Relaxed surfaces of La3Sb2S (P-3m1)

Miller indices refer to the conventional cell with roughly a = 4.5 Å, c = 11.0 Å. A slab's termination, or an adsorbate's site, needn't be the most stable one. Unless it was free, the lattice is the bulk crystal's, which may come from another functional.

A (10-12) slab (15 La, 5 S and 10 Sb atoms), relaxed in r2SCAN:
30
Lattice="4.4917 0 0 0 13.4293 0 0 0 28.5475" pbc="T T F"
Sb 2.246 6.573 7.708
Sb 2.246 11.291 7.879
La 0 4.27 7.982
La 0 8.946 7.953
S 2.246 2.164 8.068
La 0 0.088 8.284
La 2.246 2.012 11.094
Sb 0 4.335 11.059
La 2.246 6.681 11.051
Sb 0 9.011 11.108
La 2.246 11.307 11.225
S 0 13.372 11.154
La 0 13.196 14.197
Sb 2.246 2.079 14.284
La 0 4.415 14.274
Sb 2.246 6.752 14.264
S 2.246 11.13 14.274
La 0 9.064 14.351
La 2.246 10.953 17.322
S 0 8.888 17.394
Sb 0 13.249 17.44
La 2.246 2.149 17.496
Sb 0 4.496 17.488
La 2.246 6.819 17.454
La 0 8.742 20.264
S 2.246 6.667 20.479
La 0 4.56 20.566
La 0 13.314 20.595
Sb 2.246 10.969 20.669
Sb 2.246 2.257 20.84

A (10-13) slab (30 La, 10 S and 20 Sb atoms), relaxed in r2SCAN:
60
Lattice="8.9833 0 0 2.2458 16.0001 0 0 0 28.9461" pbc="T T F"
S 8.984 4.103 8.021
La 2.067 5.984 8.269
La 6.917 5.983 8.268
Sb 4.492 8.109 8.405
Sb 8.982 8.266 8.464
La 2.28 10.463 9.168
La 6.703 10.466 9.169
Sb 4.488 12.737 9.531
Sb 8.987 12.707 9.531
La 2.237 14.79 10.425
La 6.746 14.773 10.44
S 2.262 0.828 10.631
S 6.722 0.829 10.626
La 8.984 2.923 10.694
La 4.491 2.78 11.033
Sb 2.275 5.165 11.254
Sb 6.708 5.165 11.254
La 4.492 7.5 11.749
La 8.983 7.53 11.757
Sb 2.253 9.788 12.228
Sb 6.73 9.787 12.227
La 4.493 12.027 12.821
La 8.982 12.027 12.815
S 2.245 14.06 13.204
S 6.738 14.054 13.217
La 2.238 0.099 13.569
La 6.744 0.095 13.571
Sb 8.983 2.379 13.96
Sb 4.492 2.362 14.071
La 2.246 4.652 14.473
La 6.738 4.652 14.473
Sb 8.983 6.941 14.875
Sb 4.492 6.925 14.986
La 2.254 9.204 15.377
La 6.731 9.208 15.375
S 4.492 11.243 15.743
S 8.983 11.249 15.729
La 2.244 13.276 16.125
La 6.739 13.276 16.131
Sb 4.485 15.516 16.718
Sb 8.991 15.516 16.719
La 4.492 1.773 17.189
La 8.983 1.804 17.197
Sb 2.216 4.138 17.692
Sb 6.767 4.138 17.692
La 8.984 6.523 17.913
La 4.491 6.38 18.252
S 2.23 8.476 18.315
S 6.753 8.474 18.32
La 4.501 10.513 18.521
La 8.975 10.53 18.506
Sb 2.25 12.566 19.416
Sb 6.734 12.596 19.415
La 4.458 14.84 19.778
La 9.017 14.838 19.777
Sb 4.493 1.037 20.482
Sb 8.983 1.194 20.541
La 2.425 3.319 20.677
La 6.558 3.321 20.678
S 4.491 5.2 20.925
